Relaxed crystal structures

MnZn3 (Pm-3m), relaxed in r2SCAN:
{"group": "Pm-3m", "cell": {"a": 3.809}, "sites": [["Mn", "1a", 0, 0, 0], ["Zn", "3c", 0, 0.5, 0.5]]}

MnCo3 (Pm-3m), relaxed in r2SCAN:
{"group": "Pm-3m", "cell": {"a": 3.605}, "sites": [["Mn", "1a", 0, 0, 0], ["Co", "3c", 0, 0.5, 0.5]]}

TiCo3 (Pm-3m), relaxed in r2SCAN:
{"group": "Pm-3m", "cell": {"a": 3.587}, "sites": [["Ti", "1a", 0, 0, 0], ["Co", "3c", 0, 0.5, 0.5]]}

TiCo3 (Pm-3m), no spin, relaxed in r2SCAN:
{"group": "Pm-3m", "cell": {"a": 3.54}, "sites": [["Ti", "1a", 0, 0, 0], ["Co", "3c", 0, 0.5, 0.5]]}

TiCo3 (Pm-3m), relaxed in PBEsol:
{"group": "Pm-3m", "cell": {"a": 3.528}, "sites": [["Ti", "1a", 0, 0, 0], ["Co", "3c", 0, 0.5, 0.5]]}
